Relaxed structures: P42/mnm TiO2(100) on Pnma MgB4(100)

5 cells of TiO2(100) on 2 of MgB4(100), with [010] along [010]; the film is strained by +0.0% and −4.6% in the plane and +3.0% along its normal. The learned potential PET-MAD placed the film on the substrate, for up to three pairs of terminations. DFT then relaxed up to 6 Å on each side of the interface, with the rest of the substrate held and the rest of the film rigid, and the same atoms of each slab alone.

The interface (128 B, 32 Mg, 80 O and 40 Ti atoms), relaxed in r2SCAN+rVV10:
280
Lattice="4.3772 0 0 0 14.7863 0 0 0 53.76" pbc="T T F"
B 1.09 2.844 6.525
Mg 1.097 6.394 6.523
B 1.09 10.237 6.525
Mg 1.097 13.787 6.523
B 0.278 4.248 6.555
B 1.903 4.247 6.555
B 0.278 11.641 6.555
B 1.903 11.64 6.555
B 1.095 1.242 7.014
B 3.278 5.044 6.988
B 1.095 8.635 7.014
B 3.278 12.437 6.988
Mg 3.281 2.72 7.741
Mg 3.281 10.113 7.741
B 2.45 0.55 7.773
B 4.116 0.55 7.775
B 2.45 7.943 7.773
B 4.116 7.943 7.775
B 3.282 6.383 8.063
B 3.282 13.776 8.063
B 1.093 1.083 8.84
Mg 1.096 4.648 8.824
B 1.093 8.476 8.84
Mg 1.096 12.041 8.824
B 0.253 6.909 9.148
B 1.933 6.907 9.146
B 0.253 14.302 9.148
B 1.933 14.301 9.146
B 1.094 2.531 9.708
B 1.094 9.924 9.708
B 3.281 6.222 9.921
B 3.281 13.615 9.921
B 2.449 3.225 10.432
B 4.116 3.225 10.432
B 2.449 10.619 10.432
B 4.116 10.618 10.432
Mg 3.283 1.026 10.933
B 3.283 4.789 10.89
Mg 3.283 8.419 10.933
B 3.283 12.182 10.89
Mg 1.094 6.367 11.42
Mg 1.094 13.76 11.42
B 1.094 2.604 11.462
B 1.094 9.998 11.462
B 0.254 4.16 11.906
B 1.934 4.16 11.906
B 0.254 11.553 11.906
B 1.934 11.553 11.906
B 1.094 1.126 12.383
B 1.094 8.52 12.383
B 3.283 4.823 12.704
B 3.283 12.216 12.704
B 2.443 0.464 13.18
B 4.123 0.464 13.18
B 2.443 7.857 13.18
B 4.123 7.857 13.18
B 3.283 6.301 13.624
B 3.283 13.694 13.624
Mg 3.283 2.671 13.666
Mg 3.283 10.064 13.666
B 1.094 1.092 14.196
Mg 1.094 4.722 14.154
B 1.094 8.485 14.196
Mg 1.094 12.116 14.154
B 0.254 6.929 14.64
B 1.934 6.929 14.64
B 0.254 14.323 14.64
B 1.934 14.323 14.64
B 1.094 2.57 15.117
B 1.094 9.963 15.117
B 3.283 6.267 15.437
B 3.283 13.66 15.437
B 2.443 3.233 15.914
B 4.123 3.233 15.914
B 2.443 10.626 15.914
B 4.123 10.626 15.914
Mg 3.283 1.026 16.4
B 3.283 4.789 16.358
Mg 3.283 8.419 16.4
B 3.283 12.182 16.358
B 1.094 2.604 16.93
Mg 1.094 6.367 16.887
B 1.094 9.998 16.93
Mg 1.094 13.76 16.887
B 0.254 4.16 17.374
B 1.934 4.16 17.374
B 0.254 11.553 17.374
B 1.934 11.553 17.374
B 1.094 1.126 17.85
B 1.094 8.52 17.85
B 3.283 4.823 18.171
B 3.283 12.216 18.171
B 2.443 0.464 18.647
B 4.123 0.464 18.647
B 2.443 7.857 18.647
B 4.123 7.857 18.647
Mg 3.283 2.671 19.134
B 3.283 6.301 19.092
Mg 3.283 10.064 19.134
B 3.283 13.694 19.092
Mg 1.094 4.722 19.621
Mg 1.094 12.116 19.621
B 1.094 1.092 19.663
B 1.094 8.485 19.663
B 0.254 6.929 20.108
B 1.934 6.929 20.108
B 0.254 14.323 20.108
B 1.934 14.323 20.108
B 1.094 2.57 20.584
B 1.094 9.963 20.584
B 3.283 6.267 20.905
B 3.283 13.66 20.905
B 2.443 3.233 21.381
B 4.123 3.233 21.381
B 2.443 10.626 21.381
B 4.123 10.626 21.381
B 3.283 4.789 21.825
B 3.283 12.182 21.825
Mg 3.283 1.026 21.868
Mg 3.283 8.419 21.868
B 1.088 2.628 22.392
Mg 1.102 6.379 22.422
B 1.099 10.004 22.425
Mg 1.089 13.746 22.51
B 0.259 4.185 22.827
B 1.938 4.176 22.831
B 1.924 11.568 22.845
B 0.251 11.561 22.858
B 1.074 1.183 23.323
B 1.104 8.543 23.407
B 3.287 4.843 23.607
B 3.272 12.245 23.61
B 2.417 0.508 24.108
B 4.109 0.477 24.081
B 2.448 7.819 24.188
B 4.124 7.851 24.196
Mg 3.388 2.671 24.39
Mg 3.111 10.091 24.489
B 3.254 13.737 24.456
B 3.288 6.267 24.565
B 1.044 1.092 25.151
Mg 1.172 4.67 25.161
B 1.085 8.402 25.249
B 0.246 14.303 25.485
B 1.916 14.328 25.513
B 0.269 6.83 25.6
B 1.952 6.825 25.635
Mg 1.127 12.205 25.694
B 0.883 2.542 26.178
B 3.266 13.59 26.244
B 3.318 6.17 26.413
B 1.178 9.701 26.362
B 2.345 2.942 26.528
B 3.843 3.245 26.596
B 2.458 10.585 26.824
B 3.316 11.968 26.773
Mg 3.475 8.314 27.177
Mg 3.653 0.936 27.254
B 4.306 10.683 27.311
B 3.714 4.806 27.369
O 4.266 4.858 28.659
O 0.119 10.686 28.765
O 4.314 7.849 28.885
O 4.231 1.688 28.984
O 4.337 13.705 28.969
Ti 0.57 3.228 29.892
Ti 0.56 6.311 29.907
Ti 0.576 12.249 29.941
Ti 0.651 9.22 30.037
Ti 0.573 0.312 30.064
O 1.617 4.784 30.487
O 1.69 1.863 30.599
O 1.696 7.723 30.579
O 1.694 10.723 30.628
O 1.724 13.623 30.657
O 3.795 3.316 31.284
O 3.785 6.271 31.285
O 3.805 9.216 31.349
O 3.817 12.176 31.344
O 3.794 0.344 31.428
Ti 2.793 4.782 32.203
Ti 2.785 1.86 32.27
Ti 2.792 7.718 32.283
Ti 2.796 10.694 32.251
Ti 2.777 13.655 32.299
O 1.831 0.356 33.044
O 1.835 3.326 33.035
O 1.827 6.255 33.023
O 1.841 9.214 33.033
O 1.862 12.163 33.065
O 4.038 1.836 33.716
O 4.032 4.787 33.686
O 4.04 7.735 33.706
O 4.051 10.692 33.71
O 4.05 13.647 33.724
Ti 0.594 0.341 34.593
Ti 0.594 3.299 34.593
Ti 0.594 6.256 34.593
Ti 0.594 9.213 34.593
Ti 0.594 12.17 34.593
O 1.493 1.823 35.479
O 1.493 4.781 35.479
O 1.493 7.738 35.479
O 1.493 10.695 35.479
O 1.493 13.652 35.479
O 3.68 0.349 36.069
O 3.68 3.306 36.069
O 3.68 6.264 36.069
O 3.68 9.221 36.069
O 3.68 12.178 36.069
Ti 2.783 1.822 36.954
Ti 2.783 4.779 36.954
Ti 2.783 7.737 36.954
Ti 2.783 10.694 36.954
Ti 2.783 13.651 36.954
O 1.885 0.341 37.842
O 1.885 3.298 37.842
O 1.885 6.255 37.842
O 1.885 9.213 37.842
O 1.885 12.17 37.842
O 4.076 1.816 38.43
O 4.076 4.774 38.43
O 4.076 7.731 38.43
O 4.076 10.688 38.43
O 4.076 13.645 38.43
Ti 0.594 0.341 39.317
Ti 0.594 3.299 39.317
Ti 0.594 6.256 39.317
Ti 0.594 9.213 39.317
Ti 0.594 12.17 39.317
O 1.493 1.823 40.203
O 1.493 4.781 40.203
O 1.493 7.738 40.203
O 1.493 10.695 40.203
O 1.493 13.652 40.203
O 3.68 0.349 40.793
O 3.68 3.306 40.793
O 3.68 6.264 40.793
O 3.68 9.221 40.793
O 3.68 12.178 40.793
Ti 2.783 1.822 41.678
Ti 2.783 4.779 41.678
Ti 2.783 7.737 41.678
Ti 2.783 10.694 41.678
Ti 2.783 13.651 41.678
O 1.909 0.347 42.555
O 1.909 3.304 42.555
O 1.909 6.261 42.555
O 1.909 9.219 42.555
O 1.909 12.176 42.555
O 4.092 1.825 43.189
O 4.092 4.782 43.189
O 4.092 7.739 43.189
O 4.092 10.697 43.189
O 4.092 13.654 43.189
Ti 0.562 0.346 44.053
Ti 0.562 3.303 44.053
Ti 0.562 6.261 44.053
Ti 0.562 9.218 44.053
Ti 0.562 12.175 44.053
O 1.61 1.823 44.887
O 1.61 4.781 44.887
O 1.61 7.738 44.887
O 1.61 10.695 44.887
O 1.61 13.652 44.887
O 3.894 0.35 45.589
O 3.894 3.308 45.589
O 3.894 6.265 45.589
O 3.894 9.222 45.589
O 3.894 12.179 45.589
Ti 2.702 1.819 46.349
Ti 2.702 4.777 46.349
Ti 2.702 7.734 46.349
Ti 2.702 10.691 46.349
Ti 2.702 13.648 46.349
O 2.148 0.346 47.296
O 2.148 3.303 47.296
O 2.148 6.26 47.296
O 2.148 9.217 47.296
O 2.148 12.175 47.296

The strained slab of P42/mnm TiO2(100) alone (80 O and 40 Ti atoms), relaxed in r2SCAN+rVV10:
120
Lattice="4.3772 0 0 0 14.7863 0 0 0 32" pbc="T T F"
O 4.119 1.727 6.837
O 4.119 4.684 6.837
O 4.119 7.641 6.837
O 4.119 10.599 6.837
O 4.119 13.556 6.837
Ti 0.294 0.248 7.784
Ti 0.294 3.205 7.784
Ti 0.294 6.162 7.784
Ti 0.294 9.12 7.784
Ti 0.294 12.077 7.784
O 1.485 1.728 8.546
O 1.484 4.685 8.546
O 1.485 7.642 8.546
O 1.485 10.599 8.546
O 1.485 13.557 8.546
O 3.589 0.249 9.261
O 3.589 3.206 9.261
O 3.589 6.163 9.261
O 3.589 9.12 9.261
O 3.589 12.078 9.261
Ti 2.537 1.726 10.08
Ti 2.536 4.684 10.081
Ti 2.537 7.641 10.08
Ti 2.536 10.598 10.08
Ti 2.536 13.555 10.08
O 1.675 0.249 10.944
O 1.675 3.206 10.944
O 1.675 6.163 10.944
O 1.675 9.12 10.944
O 1.675 12.078 10.944
O 3.865 1.728 11.593
O 3.865 4.685 11.593
O 3.865 7.642 11.593
O 3.865 10.599 11.593
O 3.865 13.557 11.593
Ti 0.375 0.245 12.459
Ti 0.375 3.202 12.459
Ti 0.375 6.16 12.459
Ti 0.375 9.117 12.459
Ti 0.375 12.074 12.459
O 1.274 1.727 13.346
O 1.274 4.685 13.346
O 1.274 7.642 13.346
O 1.274 10.599 13.346
O 1.274 13.556 13.346
O 3.461 0.253 13.936
O 3.461 3.21 13.936
O 3.461 6.168 13.936
O 3.461 9.125 13.936
O 3.461 12.082 13.936
Ti 2.563 1.726 14.821
Ti 2.563 4.683 14.821
Ti 2.563 7.641 14.821
Ti 2.563 10.598 14.821
Ti 2.563 13.555 14.821
O 1.666 0.245 15.709
O 1.666 3.202 15.709
O 1.666 6.159 15.709
O 1.666 9.117 15.709
O 1.666 12.074 15.709
O 3.857 1.72 16.297
O 3.857 4.678 16.297
O 3.857 7.635 16.297
O 3.857 10.592 16.297
O 3.857 13.549 16.297
Ti 0.375 0.245 17.184
Ti 0.375 3.202 17.184
Ti 0.375 6.16 17.184
Ti 0.375 9.117 17.184
Ti 0.375 12.074 17.184
O 1.274 1.727 18.07
O 1.274 4.685 18.07
O 1.274 7.642 18.07
O 1.274 10.599 18.07
O 1.274 13.556 18.07
O 3.461 0.253 18.66
O 3.461 3.21 18.66
O 3.461 6.168 18.66
O 3.461 9.125 18.66
O 3.461 12.082 18.66
Ti 2.563 1.726 19.545
Ti 2.563 4.683 19.545
Ti 2.563 7.641 19.545
Ti 2.563 10.598 19.545
Ti 2.563 13.555 19.545
O 1.69 0.251 20.422
O 1.69 3.208 20.422
O 1.69 6.165 20.422
O 1.69 9.123 20.422
O 1.69 12.08 20.422
O 3.873 1.729 21.056
O 3.873 4.686 21.056
O 3.873 7.643 21.056
O 3.873 10.601 21.056
O 3.873 13.558 21.056
Ti 0.343 0.25 21.92
Ti 0.343 3.207 21.92
Ti 0.343 6.164 21.92
Ti 0.343 9.122 21.92
Ti 0.343 12.079 21.92
O 1.391 1.727 22.754
O 1.391 4.685 22.754
O 1.391 7.642 22.754
O 1.391 10.599 22.754
O 1.391 13.556 22.754
O 3.675 0.254 23.455
O 3.675 3.212 23.455
O 3.675 6.169 23.455
O 3.675 9.126 23.455
O 3.675 12.083 23.455
Ti 2.483 1.723 24.215
Ti 2.483 4.68 24.215
Ti 2.483 7.638 24.215
Ti 2.483 10.595 24.215
Ti 2.483 13.552 24.215
O 1.929 0.25 25.163
O 1.929 3.207 25.163
O 1.929 6.164 25.163
O 1.929 9.121 25.163
O 1.929 12.079 25.163
